Relaxed structures from a DFT study of the reaction O-Zr(NMe2)3* + H2O → O-Zr(NMe2)2(OH)* + HNMe2 (co-reactant's ligand exchange; following O-H* + Zr(NMe2)4 → O-Zr(NMe2)3* + HNMe2; the grafted Zr is bonded to two O of the surface) on hydroxylated monoclinic ZrO2(-111), with 4.5 bridging OH per nm²

They can include metastable forms and reference structures, such as a clean host or a free molecule. Learned potentials proposed many of the starting structures, and made any amorphous part.

A slab (C4H24N2O79Zr37), relaxed in r2SCAN+rVV10 with the first 45 atoms held:
146
Lattice="11.9703 0 0 -4.9808 11.1149 0 0 0 30" pbc="T T F"
H 0.136 2.003 6.001
H 6.455 5.707 6.001
H 0.808 9.414 6
H 7.439 2.71 6.131
H 1.79 6.416 6.131
H -3.862 10.115 6.135
O -0.314 2.757 6.399
O 6.005 6.461 6.4
O 0.357 10.167 6.4
O 7.946 3.331 6.665
O 2.297 7.037 6.664
O -3.355 10.739 6.665
O 10.665 0.424 7.316
O 5.014 4.129 7.315
O -0.636 7.834 7.316
O 4.15 0.677 7.63
O 8.146 0.699 7.563
Zr 9.684 2.355 7.648
O -1.501 4.382 7.631
O 2.496 4.404 7.561
Zr 4.033 6.059 7.648
O -3.154 8.109 7.562
O 4.819 8.087 7.63
Zr -1.617 9.764 7.648
Zr 3.741 2.632 8.046
Zr -1.91 6.337 8.046
Zr 4.411 10.042 8.046
Zr 6.226 0.108 8.101
Zr 0.575 3.813 8.1
Zr 6.894 7.518 8.101
O 1.75 2.014 8.175
O 8.07 5.719 8.178
O 2.42 9.424 8.178
Zr 0.501 0.4 8.405
Zr 6.821 4.106 8.405
Zr 1.17 7.811 8.405
O 5.89 2.14 8.743
O 0.24 5.845 8.743
O 6.559 9.55 8.743
O -0.659 2.231 9.026
O 5.661 5.936 9.027
O 0.01 9.641 9.027
O 8.57 3.07 9.241
O 2.919 6.775 9.241
O -2.731 10.48 9.24
O 3.794 3.009 9.977
O -1.864 6.696 9.993
O 4.471 10.428 9.997
O 6.691 0.186 10.319
O 1.02 3.902 10.305
O 7.354 7.596 10.339
O 0.243 0.314 10.545
O 6.57 4.021 10.542
O 0.912 7.727 10.544
Zr 5.567 2.025 10.84
Zr -0.095 5.735 10.84
Zr 6.212 9.455 10.886
O 4.252 0.468 11.036
O 4.918 7.874 11.028
O -1.406 4.166 11.069
Zr -0.269 2.332 11.16
Zr 6.04 6.037 11.166
Zr 0.395 9.748 11.161
Zr -2.679 10.96 11.247
Zr 8.618 3.535 11.284
Zr 2.969 7.264 11.253
O 9.753 1.731 11.441
O 4.082 5.445 11.388
O -1.572 9.128 11.391
Zr 8.461 0.146 11.613
Zr 2.775 3.876 11.561
Zr -2.882 7.565 11.593
O 1.795 1.876 11.854
O 8.099 5.542 11.926
O 2.463 9.291 11.892
O 7.302 1.985 12.092
O 1.638 5.698 12.101
O -3.996 9.411 12.127
O 4.557 2.971 12.397
O -1.104 6.605 12.444
O 5.232 10.304 12.492
O -0.202 2.792 13.19
O 6.078 6.485 13.202
O 0.415 10.136 13.177
O 3.307 7.331 13.379
O -2.32 11.075 13.385
O 8.933 3.612 13.536
O 8.148 0.066 13.729
O 2.442 3.75 13.664
O -3.232 7.45 13.69
Zr 1.542 1.766 14.001
Zr 2.165 9.182 14.014
Zr 7.813 5.464 14.063
O 0.256 0.181 14.317
Zr 2.141 5.796 14.311
Zr -3.551 9.494 14.315
Zr 7.633 2.009 14.359
Zr 4.552 3.249 14.35
Zr -1.069 6.987 14.375
O 0.938 7.59 14.353
O 5.665 1.419 14.45
O 6.579 3.848 14.493
Zr 5.27 10.672 14.553
Zr -1.224 3.651 14.756
O 0.188 5.208 14.813
O 4.172 5.226 14.774
Zr 4.957 7.233 14.779
O -1.485 8.916 14.777
Zr -0.699 10.954 14.762
O 6.511 8.892 14.869
O 3.98 9.112 15.03
O 9.824 1.655 15.053
O -2.348 5.492 15.129
O 3.293 1.787 15.154
O 0.502 2.58 15.71
O 1.099 10.112 15.739
O 6.694 6.316 15.782
O 3.015 6.824 16.043
O -2.595 10.553 16.018
H 1.598 10.854 16.124
H 7.191 7.006 16.235
H 0.976 3.137 16.333
H 1.974 0.22 16.4
O 7.538 1.562 16.406
H 2.547 7.576 16.424
O 10.183 3.527 16.898
N 5.236 10.791 16.982
H 0.04 0.789 17.087
Zr 9.269 1.638 17.184
H 9.796 4.353 17.201
H 3.546 9.608 17.43
H 7.235 10.171 17.369
H 5.084 8.749 17.551
C 6.568 11.023 17.551
C 4.589 9.717 17.731
H 11.5 0.063 18.64
H 4.63 9.912 18.811
H 7.104 1.001 19.228
N 9.073 1.738 19.247
H -0.988 2.524 19.631
C 7.865 1.333 19.94
C 10.087 2.198 20.169
H 7.437 2.16 20.525
H 8.056 0.504 20.639
H 9.733 3.052 20.768
H 10.389 1.412 20.878

A slab (C4H24N2O79Zr37), relaxed in r2SCAN+rVV10 with the first 45 atoms held:
146
Lattice="11.9703 0 0 -4.9808 11.1149 0 0 0 30" pbc="T T F"
H 0.136 2.003 6.001
H 6.455 5.707 6.001
H 0.808 9.414 6
H 7.439 2.71 6.131
H 1.79 6.416 6.131
H -3.862 10.115 6.135
O -0.314 2.757 6.399
O 6.005 6.461 6.4
O 0.357 10.167 6.4
O 7.946 3.331 6.665
O 2.297 7.037 6.664
O -3.355 10.739 6.665
O 10.665 0.424 7.316
O 5.014 4.129 7.315
O -0.636 7.834 7.316
O 4.15 0.677 7.63
O 8.146 0.699 7.563
Zr 9.684 2.355 7.648
O -1.501 4.382 7.631
O 2.496 4.404 7.561
Zr 4.033 6.059 7.648
O -3.154 8.109 7.562
O 4.819 8.087 7.63
Zr -1.617 9.764 7.648
Zr 3.741 2.632 8.046
Zr -1.91 6.337 8.046
Zr 4.411 10.042 8.046
Zr 6.226 0.108 8.101
Zr 0.575 3.813 8.1
Zr 6.894 7.518 8.101
O 1.75 2.014 8.175
O 8.07 5.719 8.178
O 2.42 9.424 8.178
Zr 0.501 0.4 8.405
Zr 6.821 4.106 8.405
Zr 1.17 7.811 8.405
O 5.89 2.14 8.743
O 0.24 5.845 8.743
O 6.559 9.55 8.743
O -0.659 2.231 9.026
O 5.661 5.936 9.027
O 0.01 9.641 9.027
O 8.57 3.07 9.241
O 2.919 6.775 9.241
O -2.731 10.48 9.24
O 3.793 3.01 9.976
O -1.864 6.695 9.993
O 4.471 10.427 9.998
O 6.69 0.184 10.318
O 1.02 3.902 10.304
O 7.355 7.595 10.339
O 0.243 0.314 10.545
O 6.57 4.022 10.541
O 0.913 7.727 10.544
Zr 5.567 2.025 10.839
Zr -0.095 5.734 10.84
Zr 6.212 9.455 10.885
O 4.252 0.467 11.036
O 4.918 7.874 11.028
O -1.405 4.165 11.072
Zr -0.269 2.332 11.16
Zr 6.04 6.037 11.167
Zr 0.395 9.748 11.161
Zr -2.678 10.96 11.247
Zr 8.618 3.533 11.284
Zr 2.97 7.265 11.253
O 9.754 1.73 11.44
O 4.083 5.446 11.389
O -1.572 9.128 11.39
Zr 8.458 0.148 11.612
Zr 2.775 3.877 11.56
Zr -2.881 7.565 11.593
O 1.794 1.876 11.854
O 8.1 5.539 11.928
O 2.464 9.291 11.891
O 7.303 1.985 12.085
O 1.639 5.699 12.101
O -3.996 9.411 12.127
O 4.554 2.97 12.395
O -1.103 6.606 12.443
O 5.233 10.305 12.493
O -0.205 2.785 13.193
O 6.079 6.488 13.202
O 0.417 10.135 13.177
O 3.308 7.332 13.379
O -2.318 11.076 13.384
O 8.938 3.606 13.543
O 8.147 0.068 13.728
O 2.442 3.751 13.663
O -3.232 7.45 13.689
Zr 1.542 1.766 14.002
Zr 2.166 9.183 14.013
Zr 7.814 5.463 14.063
O 0.26 0.179 14.318
Zr 4.551 3.249 14.348
Zr 2.142 5.796 14.31
Zr -3.547 9.493 14.314
O 5.664 1.419 14.448
Zr 7.635 2.011 14.369
Zr -1.067 6.987 14.374
O 0.94 7.589 14.356
O 6.575 3.853 14.48
Zr 5.273 10.671 14.546
Zr -1.224 3.649 14.759
O 0.187 5.205 14.811
O 4.172 5.227 14.773
Zr 4.957 7.233 14.78
O -1.483 8.915 14.774
Zr -0.697 10.956 14.761
O 6.514 8.891 14.874
O 3.982 9.114 15.031
O 9.831 1.633 15.066
O -2.346 5.493 15.129
O 3.292 1.789 15.154
O 0.501 2.58 15.713
O 1.099 10.111 15.739
O 6.696 6.315 15.784
O 3.017 6.825 16.043
O -2.584 10.554 16.017
H 1.595 10.847 16.139
H 7.192 7.012 16.227
H 0.978 3.132 16.338
H 1.989 0.223 16.399
O 7.538 1.627 16.401
H 2.549 7.577 16.423
O 10.148 3.526 16.887
N 5.248 10.787 17.012
H 0.055 0.78 17.074
Zr 9.28 1.624 17.196
H 9.788 4.365 17.188
H 7.257 10.154 17.298
H 3.582 9.568 17.449
H 5.134 8.724 17.494
C 6.603 11.002 17.533
C 4.63 9.675 17.729
H 11.591 0.011 18.625
H 7.627 3.073 18.565
H 4.691 9.815 18.815
N 9.04 1.644 19.255
C 8.032 2.665 19.504
H 7.169 2.265 20.057
H 8.438 3.512 20.077
H 10.306 0.351 20.309
C 9.545 1.11 20.493
H 8.747 0.643 21.089
H 9.998 1.892 21.121

A slab (C4H24N2O79Zr37), relaxed in r2SCAN+rVV10 with the first 45 atoms held:
146
Lattice="11.9703 0 0 -4.9808 11.1149 0 0 0 30" pbc="T T F"
H 0.136 2.003 6.001
H 6.455 5.707 6.001
H 0.808 9.414 6
H 7.439 2.71 6.131
H 1.79 6.416 6.131
H -3.862 10.115 6.135
O -0.314 2.757 6.399
O 6.005 6.461 6.4
O 0.357 10.167 6.4
O 7.946 3.331 6.665
O 2.297 7.037 6.664
O -3.355 10.739 6.665
O 10.665 0.424 7.316
O 5.014 4.129 7.315
O -0.636 7.834 7.316
O 4.15 0.677 7.63
O 8.146 0.699 7.563
Zr 9.684 2.355 7.648
O -1.501 4.382 7.631
O 2.496 4.404 7.561
Zr 4.033 6.059 7.648
O -3.154 8.109 7.562
O 4.819 8.087 7.63
Zr -1.617 9.764 7.648
Zr 3.741 2.632 8.046
Zr -1.91 6.337 8.046
Zr 4.411 10.042 8.046
Zr 6.226 0.108 8.101
Zr 0.575 3.813 8.1
Zr 6.894 7.518 8.101
O 1.75 2.014 8.175
O 8.07 5.719 8.178
O 2.42 9.424 8.178
Zr 0.501 0.4 8.405
Zr 6.821 4.106 8.405
Zr 1.17 7.811 8.405
O 5.89 2.14 8.743
O 0.24 5.845 8.743
O 6.559 9.55 8.743
O -0.659 2.231 9.026
O 5.661 5.936 9.027
O 0.01 9.641 9.027
O 8.57 3.07 9.241
O 2.919 6.775 9.241
O -2.731 10.48 9.24
O 3.794 3.012 9.979
O -1.86 6.697 9.993
O 4.469 10.433 9.992
O 6.689 0.184 10.315
O 1.022 3.905 10.309
O 7.355 7.591 10.331
O 0.241 0.316 10.545
O 6.57 4.02 10.543
O 0.915 7.728 10.545
Zr 5.566 2.025 10.84
Zr -0.093 5.735 10.842
Zr 6.217 9.451 10.872
O 4.253 0.468 11.034
O 4.918 7.873 11.019
O -1.408 4.167 11.064
Zr -0.271 2.337 11.169
Zr 6.04 6.036 11.163
Zr 0.394 9.748 11.166
Zr -2.68 10.962 11.246
Zr 8.618 3.531 11.287
Zr 2.97 7.268 11.255
O 9.755 1.728 11.45
O 4.081 5.447 11.391
O -1.568 9.13 11.394
Zr 8.449 0.147 11.604
Zr 2.776 3.878 11.565
Zr -2.878 7.566 11.587
O 1.795 1.878 11.853
O 8.104 5.542 11.92
O 2.459 9.294 11.897
O 7.298 1.98 12.091
O 1.643 5.703 12.11
O -3.994 9.406 12.105
O 4.558 2.969 12.403
O -1.092 6.614 12.442
O 5.213 10.284 12.471
O -0.197 2.826 13.195
O 6.079 6.478 13.196
O 0.42 10.148 13.186
O 3.32 7.349 13.385
O -2.306 11.071 13.379
O 8.924 3.606 13.539
O 8.155 0.066 13.729
O 2.443 3.751 13.67
O -3.225 7.457 13.683
Zr 1.537 1.763 13.994
Zr 7.814 5.463 14.047
Zr 2.176 9.192 14.028
O 0.246 0.18 14.197
Zr 2.145 5.796 14.315
O 0.947 7.593 14.343
Zr -3.559 9.493 14.302
Zr 7.643 2.013 14.381
Zr 4.555 3.246 14.355
Zr -1.056 6.998 14.373
O 5.671 1.419 14.482
O 6.581 3.851 14.508
Zr 5.282 10.674 14.493
Zr -1.229 3.658 14.791
O 4.174 5.227 14.773
Zr 4.956 7.238 14.776
O -1.486 8.925 14.803
O 6.5 8.89 14.826
Zr -0.706 10.956 14.764
O 0.207 5.212 14.862
O 9.824 1.662 15.033
O -2.327 5.487 15.072
O 3.985 9.126 15.085
O 3.29 1.783 15.15
O 0.488 2.545 15.72
O 1.086 10.101 15.745
O 6.704 6.327 15.774
O 3.027 6.828 16.046
O -2.71 10.55 16.006
H 7.212 7.01 16.224
H 1.59 10.82 16.163
H 1.044 3.108 16.266
H 1.792 0.178 16.391
O 7.597 1.615 16.429
H 2.573 7.591 16.422
O 5.472 10.912 16.727
H 8.142 4.287 16.932
N 10.144 3.571 17.143
Zr 9.355 1.524 17.171
H 5.459 10.105 17.246
C 9.012 4.41 17.579
H 9.278 5.472 17.567
H -0.192 4.733 17.868
H 0.004 2.979 18.043
C -0.721 3.793 18.082
H 8.712 4.148 18.605
H -1.095 3.846 19.112
N 9.235 1.203 19.22
H 7.178 1.611 19.344
H 11.263 0.709 19.459
C 8.015 1.34 19.992
C 10.352 0.819 20.055
H 7.753 0.405 20.509
H 5.19 10.975 20.565
H 10.557 1.565 20.838
H 8.109 2.119 20.764

A slab (C4H24N2O79Zr37), relaxed in r2SCAN+rVV10 with the first 45 atoms held:
146
Lattice="11.9703 0 0 -4.9808 11.1149 0 0 0 30" pbc="T T F"
H 0.136 2.003 6.001
H 6.455 5.707 6.001
H 0.808 9.414 6
H 7.439 2.71 6.131
H 1.79 6.416 6.131
H -3.862 10.115 6.135
O -0.314 2.757 6.399
O 6.005 6.461 6.4
O 0.357 10.167 6.4
O 7.946 3.331 6.665
O 2.297 7.037 6.664
O -3.355 10.739 6.665
O 10.665 0.424 7.316
O 5.014 4.129 7.315
O -0.636 7.834 7.316
O 4.15 0.677 7.63
O 8.146 0.699 7.563
Zr 9.684 2.355 7.648
O -1.501 4.382 7.631
O 2.496 4.404 7.561
Zr 4.033 6.059 7.648
O -3.154 8.109 7.562
O 4.819 8.087 7.63
Zr -1.617 9.764 7.648
Zr 3.741 2.632 8.046
Zr -1.91 6.337 8.046
Zr 4.411 10.042 8.046
Zr 6.226 0.108 8.101
Zr 0.575 3.813 8.1
Zr 6.894 7.518 8.101
O 1.75 2.014 8.175
O 8.07 5.719 8.178
O 2.42 9.424 8.178
Zr 0.501 0.4 8.405
Zr 6.821 4.106 8.405
Zr 1.17 7.811 8.405
O 5.89 2.14 8.743
O 0.24 5.845 8.743
O 6.559 9.55 8.743
O -0.659 2.231 9.026
O 5.661 5.936 9.027
O 0.01 9.641 9.027
O 8.57 3.07 9.241
O 2.919 6.775 9.241
O -2.731 10.48 9.24
O 3.793 3.007 9.978
O -1.864 6.694 9.994
O 4.47 10.428 9.996
O 6.689 0.185 10.318
O 1.021 3.902 10.306
O 7.355 7.595 10.337
O 0.243 0.313 10.545
O 6.571 4.021 10.541
O 0.913 7.726 10.544
Zr 5.567 2.024 10.839
Zr -0.095 5.735 10.842
Zr 6.212 9.455 10.886
O 4.251 0.468 11.041
O 4.917 7.875 11.028
O -1.405 4.166 11.074
Zr -0.27 2.331 11.159
Zr 6.041 6.037 11.165
Zr 0.394 9.747 11.161
Zr -2.68 10.956 11.25
Zr 8.617 3.536 11.284
Zr 2.969 7.264 11.254
O 9.751 1.733 11.439
O 4.082 5.446 11.388
O -1.572 9.127 11.387
Zr 8.459 0.148 11.611
Zr 2.776 3.877 11.562
Zr -2.881 7.564 11.594
O 1.795 1.874 11.856
O 8.099 5.542 11.926
O 2.462 9.29 11.892
O 7.299 1.987 12.094
O 1.64 5.698 12.105
O -3.996 9.407 12.128
O 4.566 2.981 12.395
O -1.099 6.608 12.446
O 5.229 10.31 12.486
O -0.206 2.783 13.191
O 6.085 6.486 13.196
O 0.412 10.13 13.177
O 3.312 7.329 13.382
O -2.329 11.067 13.388
O 8.916 3.614 13.535
O 8.146 0.067 13.725
O 2.444 3.745 13.663
O -3.232 7.441 13.691
Zr 1.537 1.758 14.002
Zr 2.16 9.183 14.015
Zr 7.817 5.474 14.064
O 0.255 0.172 14.338
Zr 4.549 3.239 14.348
Zr 2.149 5.792 14.317
Zr -3.56 9.481 14.328
O 5.664 1.415 14.445
Zr 7.633 2.007 14.364
Zr -1.064 6.983 14.38
O 0.944 7.584 14.365
Zr 5.262 10.669 14.546
O 6.583 3.845 14.564
Zr -1.224 3.648 14.756
O 0.196 5.201 14.815
O 4.176 5.213 14.788
Zr 4.963 7.254 14.769
O -1.484 8.911 14.77
O 6.484 8.874 14.807
Zr -0.704 10.947 14.761
O 3.964 9.125 15.04
O 9.82 1.657 15.052
O -2.338 5.479 15.118
O 3.291 1.782 15.152
O 0.501 2.579 15.71
O 1.092 10.112 15.74
O 6.651 6.296 15.79
O 3.034 6.825 16.048
O -2.589 10.544 16.02
H 1.594 10.852 16.127
H 0.976 3.141 16.329
H 6.357 5.506 16.258
H 1.979 0.209 16.404
O 7.54 1.555 16.413
H 2.569 7.579 16.426
O 10.183 3.519 16.898
N 5.249 10.784 16.975
H 0.048 0.79 17.071
Zr 9.276 1.627 17.184
H 9.821 4.35 17.221
H 3.57 9.588 17.433
H 7.248 10.174 17.372
C 6.58 11.027 17.543
H 5.12 8.744 17.55
C 4.613 9.705 17.729
H 11.51 0.076 18.63
H 4.656 9.905 18.809
H 7.1 1.002 19.217
N 9.075 1.721 19.248
H -0.981 2.49 19.648
C 7.864 1.314 19.934
C 10.09 2.163 20.179
H 7.443 2.134 20.534
H 8.047 0.472 20.618
H 9.74 3.01 20.789
H 10.385 1.365 20.877

A slab (C4H24N2O79Zr37), relaxed in r2SCAN+rVV10 with the first 45 atoms held:
146
Lattice="11.9703 0 0 -4.9808 11.1149 0 0 0 30" pbc="T T F"
H 0.136 2.003 6.001
H 6.455 5.707 6.001
H 0.808 9.414 6
H 7.439 2.71 6.131
H 1.79 6.416 6.131
H -3.862 10.115 6.135
O -0.314 2.757 6.399
O 6.005 6.461 6.4
O 0.357 10.167 6.4
O 7.946 3.331 6.665
O 2.297 7.037 6.664
O -3.355 10.739 6.665
O 10.665 0.424 7.316
O 5.014 4.129 7.315
O -0.636 7.834 7.316
O 4.15 0.677 7.63
O 8.146 0.699 7.563
Zr 9.684 2.355 7.648
O -1.501 4.382 7.631
O 2.496 4.404 7.561
Zr 4.033 6.059 7.648
O -3.154 8.109 7.562
O 4.819 8.087 7.63
Zr -1.617 9.764 7.648
Zr 3.741 2.632 8.046
Zr -1.91 6.337 8.046
Zr 4.411 10.042 8.046
Zr 6.226 0.108 8.101
Zr 0.575 3.813 8.1
Zr 6.894 7.518 8.101
O 1.75 2.014 8.175
O 8.07 5.719 8.178
O 2.42 9.424 8.178
Zr 0.501 0.4 8.405
Zr 6.821 4.106 8.405
Zr 1.17 7.811 8.405
O 5.89 2.14 8.743
O 0.24 5.845 8.743
O 6.559 9.55 8.743
O -0.659 2.231 9.026
O 5.661 5.936 9.027
O 0.01 9.641 9.027
O 8.57 3.07 9.241
O 2.919 6.775 9.241
O -2.731 10.48 9.24
O 3.792 3.009 9.976
O -1.864 6.693 9.993
O 4.47 10.426 9.997
O 6.689 0.182 10.316
O 1.019 3.903 10.306
O 7.356 7.594 10.34
O 0.243 0.315 10.546
O 6.569 4.02 10.542
O 0.915 7.728 10.544
Zr 5.567 2.024 10.84
Zr -0.095 5.733 10.839
Zr 6.213 9.456 10.884
O 4.251 0.468 11.037
O 4.919 7.874 11.027
O -1.406 4.165 11.076
Zr -0.273 2.336 11.169
Zr 6.04 6.036 11.164
Zr 0.395 9.748 11.161
Zr -2.679 10.96 11.245
Zr 8.617 3.527 11.287
Zr 2.97 7.266 11.253
O 9.753 1.728 11.437
O 4.081 5.446 11.385
O -1.573 9.13 11.387
Zr 8.458 0.147 11.612
Zr 2.776 3.879 11.56
Zr -2.879 7.565 11.592
O 1.79 1.878 11.855
O 8.104 5.535 11.925
O 2.466 9.293 11.893
O 7.299 1.979 12.084
O 1.639 5.7 12.103
O -3.995 9.411 12.126
O 4.555 2.976 12.395
O -1.094 6.614 12.438
O 5.238 10.306 12.491
O -0.217 2.786 13.207
O 6.077 6.475 13.198
O 0.416 10.132 13.177
O 3.313 7.333 13.379
O -2.322 11.073 13.383
O 8.926 3.585 13.551
O 8.16 0.07 13.731
O 2.439 3.751 13.664
O -3.233 7.447 13.686
Zr 1.534 1.766 13.993
Zr 7.812 5.453 14.05
Zr 2.167 9.185 14.014
O 0.26 0.181 14.334
Zr 4.548 3.246 14.349
Zr 2.145 5.795 14.311
Zr -3.544 9.489 14.31
O 5.656 1.417 14.44
Zr 7.626 2.003 14.379
Zr -1.058 6.983 14.368
O 0.945 7.589 14.351
O 6.573 3.848 14.504
Zr 5.278 10.662 14.547
Zr -1.232 3.649 14.808
O 0.2 5.206 14.848
O 4.171 5.225 14.774
Zr 4.958 7.23 14.777
O -1.482 8.91 14.769
Zr -0.699 10.953 14.761
O 6.511 8.885 14.852
O 3.983 9.113 15.032
O 9.83 1.651 15.11
O -2.33 5.476 15.075
O 3.286 1.787 15.152
O 0.524 2.6 15.721
O 1.1 10.114 15.736
O 6.702 6.315 15.775
O 3.02 6.824 16.044
O -2.579 10.546 16.017
H 1.594 10.854 16.133
H 1.078 3.203 16.224
H 7.199 7.007 16.224
H 1.995 0.219 16.393
O 7.533 1.573 16.396
H 2.553 7.578 16.422
H 8.143 4.257 16.949
H 0.06 0.793 17.047
N 5.289 10.745 16.977
Zr 9.278 1.552 17.202
N 10.157 3.568 17.156
H 3.646 9.507 17.445
H 7.304 10.19 17.367
H 9.272 5.471 17.531
H 5.213 8.691 17.502
C 6.616 11.027 17.534
C 9.02 4.407 17.583
C 4.693 9.638 17.718
H -0.236 4.784 17.91
H 0.052 3.035 18.016
C -0.711 3.81 18.094
H 11.547 0.09 18.619
H 8.734 4.171 18.618
H 4.757 9.811 18.8
H -1.078 3.805 19.128
O 9.087 1.437 19.153
H 9.002 1.343 20.098
